Relaxed crystal structures

MgBeSiB5 (Cmce), relaxed in r2SCAN:
{"group": "Cmce", "cell": {"a": 6.169, "b": 11.687, "c": 8.626}, "sites": [["B", "16g", 0.1635, 0.0379, 0.1637], ["B", "16g", 0.2363, 0.074, 0.9671], ["Be", "8f", 0, 0.1588, 0.0567], ["B", "8f", 0, 0.0919, 0.852], ["Si", "8f", 0, 0.3471, 0.1298], ["Mg", "8f", 0, 0.1749, 0.3441]]}

LiMgBeSi2B11 (Cmc21), relaxed in r2SCAN:
{"group": "Cmc2_1", "cell": {"a": 6.139, "b": 11.325, "c": 8.531}, "sites": [["B", "8b", 0.1613, 0.7886, 0.167], ["B", "8b", 0.1611, 0.7114, 0.8382], ["B", "8b", 0.2364, 0.8268, 0.9698], ["B", "8b", 0.2341, 0.6738, 0.0343], ["Be", "4a", 0, 0.9098, 0.0594], ["B", "4a", 0, 0.599, 0.9473], ["B", "4a", 0, 0.8441, 0.8537], ["B", "4a", 0, 0.6515, 0.1527], ["Si", "4a", 0, 0.0959, 0.1298], ["Si", "4a", 0, 0.4139, 0.8811], ["Mg", "4a", 0, 0.9278, 0.3447], ["Li", "4a", 0, 0.5775, 0.6625]]}

MgBeSiB5 (P21/c), relaxed in r2SCAN:
{"group": "P2_1/c", "cell": {"a": 6.284, "b": 8.94, "c": 6.27, "beta": 119.56}, "sites": [["Be", "4e", 0.0841, 0.1675, 0.2089], ["B", "4e", 0.0989, 0.1516, 0.896], ["B", "4e", 0.1523, 0.9632, 0.3124], ["B", "4e", 0.1692, 0.9665, 0.8564], ["B", "4e", 0.3139, 0.0454, 0.1627], ["B", "4e", 0.2038, 0.8544, 0.1088], ["Si", "4e", 0.6823, 0.1259, 0.3406], ["Mg", "4e", 0.3454, 0.348, 0.1717]]}

MgSi2B12 (Pbam), relaxed in r2SCAN:
{"group": "Pbam", "cell": {"a": 11.004, "b": 8.423, "c": 6.092}, "sites": [["B", "8i", 0.0383, 0.1636, 0.1642], ["B", "8i", 0.0794, 0.9688, 0.2387], ["B", "8i", 0.5408, 0.1675, 0.3455], ["B", "8i", 0.5787, 0.9677, 0.2695], ["B", "4g", 0.1509, 0.0557, 0], ["B", "4g", 0.0979, 0.8531, 0], ["B", "4h", 0.6525, 0.0558, 0.5], ["B", "4h", 0.6028, 0.8454, 0.5], ["Si", "4g", 0.3379, 0.1249, 0], ["Si", "4h", 0.831, 0.115, 0.5], ["Mg", "4g", 0.173, 0.3412, 0]]}

MgSi2B12 (Aem2), relaxed in r2SCAN:
{"group": "Aem2", "cell": {"a": 8.375, "b": 6.121, "c": 10.992}, "sites": [["B", "8d", 0.9139, 0.4093, 0.039], ["B", "8d", 0.5804, 0.4077, 0.9599], ["B", "8d", 0.7163, 0.4859, 0.0799], ["B", "8d", 0.7792, 0.482, 0.9216], ["B", "4c", 0.8042, 0.25, 0.1522], ["B", "4c", 0.6917, 0.25, 0.8498], ["B", "4c", 0.6005, 0.25, 0.0995], ["B", "4c", 0.903, 0.25, 0.9003], ["Si", "4c", 0.8536, 0.25, 0.3367], ["Si", "4c", 0.6175, 0.25, 0.6711], ["Mg", "4c", 0.0963, 0.25, 0.1813]]}

MgSi2B12 (Pbcm), relaxed in r2SCAN:
{"group": "Pbcm", "cell": {"a": 10.962, "b": 8.435, "c": 6.115}, "sites": [["B", "8e", 0.7872, 0.1628, 0.4094], ["B", "8e", 0.7078, 0.8314, 0.4087], ["B", "8e", 0.8266, 0.9677, 0.4841], ["B", "8e", 0.6678, 0.0312, 0.4844], ["B", "4d", 0.9033, 0.0552, 0.25], ["B", "4d", 0.5981, 0.9433, 0.25], ["B", "4d", 0.849, 0.8532, 0.25], ["B", "4d", 0.6466, 0.1539, 0.25], ["Si", "4d", 0.0893, 0.127, 0.25], ["Si", "4d", 0.4194, 0.8849, 0.25], ["Mg", "4d", 0.9206, 0.3445, 0.25]]}

MgSi2B12 (Pnma), relaxed in r2SCAN:
{"group": "Pnma", "cell": {"a": 11.003, "b": 6.113, "c": 8.377}, "sites": [["Mg", "4c", 0.0709, 0.25, 0.1589], ["Si", "4c", 0.0817, 0.25, 0.8679], ["Si", "4c", 0.4155, 0.25, 0.1012], ["B", "4c", 0.1007, 0.25, 0.4454], ["B", "4c", 0.1534, 0.25, 0.6487], ["B", "4c", 0.3527, 0.25, 0.3454], ["B", "4c", 0.403, 0.25, 0.5569], ["B", "8d", 0.1693, 0.5148, 0.9668], ["B", "8d", 0.1728, 0.017, 0.5301], ["B", "8d", 0.2082, 0.5919, 0.1662], ["B", "8d", 0.213, 0.091, 0.3335]]}

MgSi2B12 (Pbam), relaxed in HSEsol:
{"group": "Pbam", "cell": {"a": 10.941, "b": 8.387, "c": 6.054}, "sites": [["B", "8i", 0.0381, 0.1637, 0.1633], ["B", "8i", 0.0793, 0.9691, 0.2386], ["B", "8i", 0.5405, 0.1676, 0.3457], ["B", "8i", 0.5786, 0.9679, 0.2694], ["B", "4g", 0.1509, 0.0559, 0], ["B", "4g", 0.0981, 0.8535, 0], ["B", "4h", 0.6523, 0.0558, 0.5], ["B", "4h", 0.603, 0.8457, 0.5], ["Si", "4g", 0.338, 0.1252, 0], ["Si", "4h", 0.8309, 0.1154, 0.5], ["Mg", "4g", 0.1732, 0.3418, 0]]}

MgSi2B12 (C2/m), relaxed in r2SCAN:
{"group": "C2/m", "cell": {"a": 11.003, "b": 6.117, "c": 8.373, "beta": 90.5}, "sites": [["B", "8j", 0.0385, 0.1584, 0.1649], ["B", "8j", 0.0789, 0.2332, 0.9696], ["B", "4i", 0.1513, 0, 0.0545], ["B", "4i", 0.0993, 0, 0.8516], ["B", "8j", 0.4599, 0.1583, 0.6681], ["B", "8j", 0.421, 0.2344, 0.4672], ["B", "4i", 0.3492, 0, 0.5571], ["B", "4i", 0.4, 0, 0.3447], ["Si", "4i", 0.3353, 0, 0.1013], ["Si", "4i", 0.1691, 0, 0.6316], ["Mg", "4i", 0.1808, 0, 0.3398]]}

MgSi2B12 (Imma), relaxed in r2SCAN:
{"group": "Imma", "cell": {"a": 6.236, "b": 10.757, "c": 8.367}, "sites": [["B", "16j", 0.1529, 0.0563, 0.1642], ["B", "16j", 0.2274, 0.0765, 0.9623], ["B", "8h", 0, 0.1655, 0.0325], ["B", "8h", 0, 0.0873, 0.8403], ["Si", "8h", 0, 0.1452, 0.6191], ["Mg", "4e", 0, 0.25, 0.3254]]}

MgSi2B12 (Cm), relaxed in r2SCAN:
{"group": "Cm", "cell": {"a": 10.553, "b": 10.889, "c": 6.325, "beta": 128.31}, "sites": [["B", "4b", 0.164, 0.305, 0.011], ["B", "4b", 0.162, 0.3019, 0.3114], ["B", "4b", 0.8253, 0.1953, 0.9767], ["B", "4b", 0.8256, 0.1987, 0.6763], ["B", "4b", 0.9571, 0.3282, 0.7309], ["B", "4b", 0.9602, 0.3242, 0.1787], ["B", "4b", 0.0318, 0.1728, 0.2559], ["B", "4b", 0.0279, 0.1763, 0.8091], ["B", "4b", 0.0342, 0.4145, 0.0343], ["B", "4b", 0.9546, 0.0858, 0.9547], ["B", "4b", 0.8316, 0.3383, 0.832], ["B", "4b", 0.1586, 0.1621, 0.1567], ["Si", "4b", 0.5973, 0.3922, 0.6096], ["Si", "4b", 0.3933, 0.1064, 0.3783], ["Mg", "2a", 0.2405, 0, 0.4834], ["Mg", "2a", 0.801, 0, 0.4739]]}
